Relaxed structures: P-31m Ta2N(0001) on Fm-3m Cu(111)

3 cells of Ta2N(0001) on 13 of Cu(111), with [10-10] along [3-41]; the film is strained by −0.5% and −0.5% in the plane and +0.7% along its normal. The learned potential PET-MAD placed the film on the substrate, for up to three pairs of terminations. DFT then relaxed up to 6 Å on each side of the interface, with the rest of the substrate held and the rest of the film rigid, and the same atoms of each slab alone.

The interface (78 Cu, 27 N and 54 Ta atoms), relaxed in r2SCAN+rVV10:
159
Lattice="-2.5239 8.7432 0 -6.3098 -6.5574 0 0 0 40.32" pbc="T T F"
Cu -6.309 -3.648 7.312
Cu -3.785 -3.648 7.312
Cu -7.571 -1.462 7.312
Cu -5.047 -1.462 7.312
Cu -2.523 -1.462 7.312
Cu -6.309 0.724 7.312
Cu -3.785 0.724 7.312
Cu -1.261 0.724 7.312
Cu -7.571 2.909 7.312
Cu -5.047 2.909 7.312
Cu -2.523 2.909 7.312
Cu -3.785 5.095 7.312
Cu -2.523 7.281 7.312
Cu -6.31 -5.106 9.34
Cu -5.048 -2.92 9.34
Cu -6.31 -0.734 9.34
Cu -3.786 -0.734 9.34
Cu -1.262 -0.734 9.34
Cu -7.572 1.452 9.34
Cu -5.048 1.452 9.34
Cu -2.524 1.452 9.34
Cu -6.31 3.638 9.34
Cu -3.786 3.638 9.34
Cu -1.262 3.638 9.34
Cu -5.048 5.823 9.34
Cu -2.524 5.823 9.34
Cu -5.043 -4.369 11.372
Cu -6.305 -2.184 11.372
Cu -3.781 -2.184 11.372
Cu -7.567 0.002 11.372
Cu -5.043 0.002 11.372
Cu -2.519 0.002 11.372
Cu -8.829 2.188 11.372
Cu -6.305 2.188 11.372
Cu -3.781 2.188 11.372
Cu -1.257 2.188 11.372
Cu -5.043 4.374 11.372
Cu -2.519 4.374 11.372
Cu -3.781 6.559 11.372
Cu -6.299 -3.638 13.424
Cu -3.805 -3.634 13.436
Cu -7.559 -1.43 13.403
Cu -3.776 0.73 13.446
Cu -1.245 0.726 13.425
Cu -6.3 0.751 13.444
Cu -7.574 2.925 13.429
Cu -5.064 2.912 13.41
Cu -2.514 2.914 13.397
Cu -3.798 5.109 13.397
Cu -2.515 7.313 13.412
Cu -2.519 -1.452 13.459
Cu -5.042 -1.442 13.456
Cu -3.792 3.612 15.376
Cu -1.234 3.702 15.402
Cu -2.558 5.877 15.385
Cu -6.279 -5.076 15.504
Cu -5.093 -2.871 15.545
Cu -3.76 -0.716 15.542
Cu -1.232 -0.744 15.533
Cu -6.309 -0.628 15.511
Cu -7.573 1.498 15.508
Cu -4.994 1.483 15.525
Cu -2.429 1.453 15.456
Cu -6.321 3.625 15.481
Cu -5.11 5.78 15.483
Cu -2.587 4.421 17.273
Cu -3.431 2.149 17.527
Cu -0.988 2.489 17.544
Cu -4.978 4.037 17.536
Cu -6.313 -6.388 17.648
Cu -4.876 -4.36 17.597
Cu -3.932 -2.168 17.64
Cu -6.433 -1.823 17.609
Cu -2.383 -0.022 17.596
Cu -7.925 0.111 17.554
Cu -4.909 0.103 17.642
Cu -6.316 2.022 17.605
Cu -4.059 6.37 17.565
Ta -2.289 4.418 19.732
Ta -5.749 -2.987 19.808
Ta -3.568 -0.728 19.817
Ta -6.583 0.058 19.796
Ta -1.612 1.441 19.806
Ta -4.545 2.151 19.799
Ta -7.367 2.955 19.821
Ta -5.366 5.183 19.798
Ta -3.179 7.259 19.806
N -5.315 -1.212 20.983
N -0.263 0.261 21.018
N -4.039 3.907 20.957
Ta -6.149 -4.607 22.228
Ta -4.056 -2.416 22.224
Ta -6.992 -1.693 22.206
Ta -1.935 -0.233 22.236
Ta -4.891 0.492 22.219
Ta -7.834 1.227 22.228
Ta -2.791 2.689 22.199
Ta -5.716 3.413 22.223
Ta -3.624 5.591 22.208
N -4.464 -4.118 23.467
N -2.365 -1.937 23.464
N -3.207 0.989 23.462
N -6.145 1.712 23.466
N -1.108 3.173 23.46
N -1.941 6.08 23.461
Ta -5.734 -2.912 24.715
Ta -3.627 -0.717 24.717
Ta -6.567 0.012 24.715
Ta -1.521 1.472 24.713
Ta -4.463 2.189 24.715
Ta -7.412 2.927 24.718
Ta -2.367 4.387 24.713
Ta -5.305 5.113 24.716
Ta -3.206 7.291 24.712
N -5.309 -1.204 25.925
N -0.261 0.253 25.925
N -4.047 3.896 25.925
Ta -6.149 -4.604 27.144
Ta -4.046 -2.421 27.144
Ta -6.994 -1.688 27.141
Ta -1.946 -0.231 27.141
Ta -4.886 0.496 27.144
Ta -7.832 1.222 27.144
Ta -2.784 2.679 27.144
Ta -5.732 3.412 27.141
Ta -3.624 5.596 27.144
N -4.469 -4.118 28.404
N -2.365 -1.932 28.402
N -3.207 0.982 28.404
N -6.151 1.711 28.402
N -1.103 3.168 28.402
N -1.945 6.082 28.404
Ta -6.573 0.011 29.648
Ta -1.525 1.469 29.648
Ta -5.311 5.112 29.648
Ta -5.729 -2.906 29.651
Ta -3.623 -0.719 29.651
Ta -4.467 2.194 29.651
Ta -7.409 2.924 29.651
Ta -2.361 4.381 29.651
Ta -3.205 7.294 29.651
N -5.31 -1.199 30.838
N -0.262 0.258 30.838
N -4.048 3.901 30.838
Ta -6.141 -4.567 32.08
Ta -4.023 -2.439 32.081
Ta -7.03 -1.7 32.08
Ta -1.982 -0.243 32.08
Ta -4.879 0.534 32.08
Ta -7.809 1.204 32.081
Ta -2.761 2.661 32.081
Ta -5.768 3.4 32.08
Ta -3.617 5.634 32.08
N -4.462 -4.117 33.04
N -2.365 -1.933 33.039
N -3.2 0.983 33.04
N -6.151 1.71 33.039
N -1.103 3.167 33.039
N -1.939 6.084 33.04

The strained slab of P-31m Ta2N(0001) alone (27 N and 54 Ta atoms), relaxed in r2SCAN+rVV10:
81
Lattice="-2.5239 8.7432 0 -6.3098 -6.5574 0 0 0 26.88" pbc="T T F"
Ta -5.738 -3.011 6.828
Ta -3.545 -0.716 6.84
Ta -6.607 0.043 6.84
Ta -1.559 1.5 6.84
Ta -4.476 2.089 6.828
Ta -7.331 2.927 6.84
Ta -2.283 4.385 6.84
Ta -5.345 5.143 6.84
Ta -3.214 7.189 6.828
N -5.294 -1.22 7.972
N -0.246 0.237 7.972
N -4.032 3.88 7.972
Ta -6.137 -4.625 9.218
Ta -4.043 -2.416 9.218
Ta -6.959 -1.694 9.218
Ta -1.911 -0.236 9.218
Ta -4.875 0.475 9.218
Ta -7.829 1.227 9.218
Ta -2.781 2.685 9.218
Ta -5.697 3.407 9.218
Ta -3.613 5.576 9.218
N -4.452 -4.129 10.456
N -2.348 -1.943 10.456
N -3.19 0.971 10.456
N -6.134 1.7 10.456
N -1.086 3.157 10.456
N -1.928 6.071 10.456
Ta -5.715 -2.919 11.703
Ta -3.612 -0.73 11.712
Ta -6.554 -0.002 11.712
Ta -1.506 1.455 11.712
Ta -4.453 2.182 11.703
Ta -7.398 2.913 11.712
Ta -2.35 4.37 11.712
Ta -5.292 5.098 11.712
Ta -3.191 7.282 11.703
N -5.294 -1.219 12.926
N -0.246 0.239 12.926
N -4.032 3.882 12.926
Ta -6.134 -4.619 14.145
Ta -4.032 -2.436 14.144
Ta -6.979 -1.703 14.142
Ta -1.931 -0.246 14.142
Ta -4.872 0.482 14.145
Ta -7.818 1.207 14.144
Ta -2.77 2.664 14.144
Ta -5.717 3.397 14.142
Ta -3.61 5.582 14.145
N -4.454 -4.133 15.405
N -2.351 -1.947 15.403
N -3.192 0.967 15.405
N -6.137 1.696 15.403
N -1.089 3.153 15.403
N -1.931 6.067 15.405
Ta -6.559 -0.003 16.649
Ta -1.511 1.454 16.649
Ta -5.297 5.097 16.649
Ta -5.714 -2.921 16.652
Ta -3.609 -0.734 16.652
Ta -4.452 2.179 16.652
Ta -7.395 2.909 16.652
Ta -2.347 4.366 16.652
Ta -3.19 7.28 16.652
N -5.295 -1.214 17.839
N -0.248 0.243 17.839
N -4.034 3.886 17.839
Ta -6.126 -4.581 19.081
Ta -4.009 -2.454 19.082
Ta -7.015 -1.715 19.081
Ta -1.967 -0.258 19.081
Ta -4.864 0.519 19.081
Ta -7.795 1.189 19.082
Ta -2.747 2.646 19.082
Ta -5.753 3.385 19.081
Ta -3.602 5.619 19.081
N -4.448 -4.131 20.041
N -2.351 -1.947 20.04
N -3.186 0.969 20.041
N -6.136 1.696 20.04
N -1.089 3.153 20.04
N -1.924 6.069 20.041

The interface (78 Cu, 27 N and 54 Ta atoms), relaxed in r2SCAN+rVV10:
159
Lattice="-2.5239 8.7432 0 -6.3098 -6.5574 0 0 0 40.32" pbc="T T F"
Cu -6.309 -3.648 7.206
Cu -3.785 -3.648 7.206
Cu -7.571 -1.462 7.206
Cu -5.047 -1.462 7.206
Cu -2.523 -1.462 7.206
Cu -6.309 0.724 7.206
Cu -3.785 0.724 7.206
Cu -1.261 0.724 7.206
Cu -7.571 2.909 7.206
Cu -5.047 2.909 7.206
Cu -2.523 2.909 7.206
Cu -3.785 5.095 7.206
Cu -2.523 7.281 7.206
Cu -6.31 -5.106 9.233
Cu -5.048 -2.92 9.233
Cu -6.31 -0.734 9.233
Cu -3.786 -0.734 9.233
Cu -1.262 -0.734 9.233
Cu -7.572 1.452 9.233
Cu -5.048 1.452 9.233
Cu -2.524 1.452 9.233
Cu -6.31 3.638 9.233
Cu -3.786 3.638 9.233
Cu -1.262 3.638 9.233
Cu -5.048 5.823 9.233
Cu -2.524 5.823 9.233
Cu -5.043 -4.369 11.266
Cu -6.305 -2.184 11.266
Cu -3.781 -2.184 11.266
Cu -7.567 0.002 11.266
Cu -5.043 0.002 11.266
Cu -2.519 0.002 11.266
Cu -8.829 2.188 11.266
Cu -6.305 2.188 11.266
Cu -3.781 2.188 11.266
Cu -1.257 2.188 11.266
Cu -5.043 4.374 11.266
Cu -2.519 4.374 11.266
Cu -3.781 6.559 11.266
Cu -6.3 -3.637 13.296
Cu -3.781 -3.625 13.33
Cu -7.58 -1.427 13.293
Cu -5.049 -1.436 13.332
Cu -6.315 0.748 13.302
Cu -3.782 0.727 13.326
Cu -1.258 0.727 13.333
Cu -7.569 2.927 13.301
Cu -5.058 2.922 13.303
Cu -2.542 2.91 13.297
Cu -3.804 5.108 13.329
Cu -2.538 7.3 13.329
Cu -2.527 -1.447 13.353
Cu -1.268 3.662 15.245
Cu -6.254 -5.095 15.353
Cu -5.049 -2.873 15.367
Cu -3.784 -0.692 15.443
Cu -6.336 -0.648 15.353
Cu -7.599 1.473 15.353
Cu -5.032 1.46 15.353
Cu -2.509 1.455 15.369
Cu -3.832 3.614 15.352
Cu -6.31 3.683 15.357
Cu -5.075 5.844 15.445
Cu -2.557 5.84 15.361
Cu -1.258 -0.725 15.451
Cu -6.316 2.201 17.247
Cu -6.385 -2.079 17.261
Cu -1.157 2.223 17.261
Cu -2.573 4.301 17.256
Cu -4.97 -4.233 17.503
Cu -3.922 -2.103 17.525
Cu -7.723 0.021 17.48
Cu -5.168 0.009 17.535
Cu -2.419 0.104 17.547
Cu -3.726 2.085 17.498
Cu -4.986 4.293 17.547
Cu -3.786 6.438 17.531
Cu -6.265 -6.438 17.555
N -2.534 -1.436 18.828
N -1.268 3.649 18.776
N -6.321 2.216 19.098
Ta -5.888 -2.438 19.836
Ta -1.721 1.964 19.824
Ta -2.511 4.868 19.841
Ta -3.804 -0.239 19.913
Ta -6.687 0.477 19.901
Ta -4.646 2.748 19.947
Ta -5.48 5.611 19.879
Ta -3.384 7.78 19.904
Ta -7.652 3.363 19.957
N -4.643 -3.63 21.132
N -3.364 1.478 21.136
N -2.104 6.557 21.125
Ta -6.326 -4.105 22.324
Ta -4.213 -1.92 22.306
Ta -7.159 -1.21 22.314
Ta -2.1 0.257 22.309
Ta -5.048 0.993 22.335
Ta -7.99 1.706 22.324
Ta -2.936 3.178 22.317
Ta -5.906 3.907 22.33
Ta -3.795 6.08 22.307
N -2.528 -1.444 23.563
N -5.473 -0.716 23.573
N -0.423 0.743 23.574
N -6.315 2.201 23.575
N -1.269 3.66 23.577
N -4.207 4.386 23.574
Ta -5.892 -2.414 24.824
Ta -3.788 -0.226 24.824
Ta -6.734 0.498 24.826
Ta -1.686 1.955 24.826
Ta -4.63 2.687 24.824
Ta -7.574 3.417 24.824
Ta -2.526 4.874 24.824
Ta -5.472 5.598 24.826
Ta -3.368 7.787 24.824
N -4.63 -3.628 26.047
N -3.369 1.473 26.047
N -2.107 6.573 26.047
Ta -6.316 -4.112 27.263
Ta -4.208 -1.928 27.266
Ta -7.154 -1.202 27.265
Ta -2.106 0.255 27.265
Ta -5.054 0.988 27.263
Ta -7.994 1.715 27.266
Ta -2.946 3.173 27.266
Ta -5.892 3.898 27.265
Ta -3.792 6.088 27.263
N -2.529 -1.443 28.523
N -5.473 -0.712 28.517
N -0.425 0.745 28.517
N -6.315 2.2 28.523
N -1.267 3.658 28.523
N -4.211 4.388 28.517
Ta -5.894 -2.409 29.771
Ta -3.792 -0.23 29.773
Ta -6.73 0.497 29.776
Ta -1.682 1.954 29.776
Ta -4.632 2.691 29.771
Ta -7.577 3.413 29.773
Ta -2.53 4.87 29.773
Ta -5.468 5.597 29.776
Ta -3.37 7.791 29.771
N -4.633 -3.625 30.954
N -3.371 1.475 30.954
N -2.109 6.575 30.954
Ta -6.348 -4.141 32.173
Ta -4.223 -1.89 32.178
Ta -7.123 -1.211 32.179
Ta -2.075 0.246 32.179
Ta -5.086 0.959 32.173
Ta -8.008 1.753 32.178
Ta -2.961 3.21 32.178
Ta -5.861 3.889 32.179
Ta -3.824 6.059 32.173
N -5.474 -0.714 33.147
N -0.426 0.743 33.147
N -4.212 4.386 33.147

The strained slab of P-31m Ta2N(0001) alone (27 N and 54 Ta atoms), relaxed in r2SCAN+rVV10:
81
Lattice="-2.5239 8.7432 0 -6.3098 -6.5574 0 0 0 28" pbc="T T F"
N -2.551 -1.449 6.886
N -6.337 2.194 6.886
N -1.289 3.651 6.886
Ta -5.959 -2.423 7.876
Ta -3.794 -0.28 7.885
Ta -6.7 0.512 7.883
Ta -1.652 1.969 7.883
Ta -4.697 2.677 7.876
Ta -7.58 3.363 7.885
Ta -2.532 4.82 7.885
Ta -5.438 5.612 7.883
Ta -3.435 7.778 7.876
N -4.64 -3.641 9.099
N -3.378 1.459 9.099
N -2.116 6.559 9.099
Ta -6.327 -4.121 10.273
Ta -4.217 -1.938 10.262
Ta -7.168 -1.218 10.269
Ta -2.12 0.239 10.269
Ta -5.064 0.979 10.273
Ta -8.002 1.705 10.262
Ta -2.955 3.163 10.262
Ta -5.906 3.882 10.269
Ta -3.803 6.08 10.273
N -2.541 -1.455 11.521
N -5.482 -0.726 11.528
N -0.434 0.731 11.528
N -6.327 2.188 11.521
N -1.279 3.645 11.521
N -4.22 4.374 11.528
Ta -5.903 -2.427 12.779
Ta -3.8 -0.24 12.779
Ta -6.746 0.485 12.781
Ta -1.698 1.942 12.781
Ta -4.641 2.673 12.779
Ta -7.586 3.403 12.779
Ta -2.538 4.861 12.779
Ta -5.484 5.585 12.781
Ta -3.379 7.773 12.779
N -4.642 -3.641 14.002
N -3.38 1.459 14.002
N -2.118 6.559 14.002
Ta -6.327 -4.126 15.218
Ta -4.22 -1.941 15.221
Ta -7.166 -1.216 15.22
Ta -2.118 0.242 15.22
Ta -5.065 0.974 15.218
Ta -8.006 1.702 15.221
Ta -2.958 3.159 15.221
Ta -5.904 3.885 15.22
Ta -3.803 6.075 15.218
N -2.541 -1.456 16.478
N -5.484 -0.726 16.472
N -0.436 0.732 16.472
N -6.327 2.187 16.478
N -1.279 3.644 16.478
N -4.222 4.375 16.472
Ta -5.906 -2.423 17.726
Ta -3.803 -0.244 17.728
Ta -6.741 0.484 17.731
Ta -1.693 1.941 17.731
Ta -4.644 2.677 17.726
Ta -7.589 3.399 17.728
Ta -2.541 4.856 17.728
Ta -5.479 5.584 17.731
Ta -3.382 7.777 17.726
N -4.645 -3.639 18.91
N -3.383 1.461 18.91
N -2.121 6.562 18.91
Ta -6.359 -4.155 20.128
Ta -4.234 -1.904 20.133
Ta -7.135 -1.225 20.134
Ta -2.087 0.232 20.134
Ta -5.097 0.945 20.128
Ta -8.02 1.739 20.133
Ta -2.972 3.196 20.133
Ta -5.873 3.875 20.134
Ta -3.835 6.046 20.128
N -5.486 -0.728 21.102
N -0.438 0.729 21.102
N -4.224 4.372 21.102
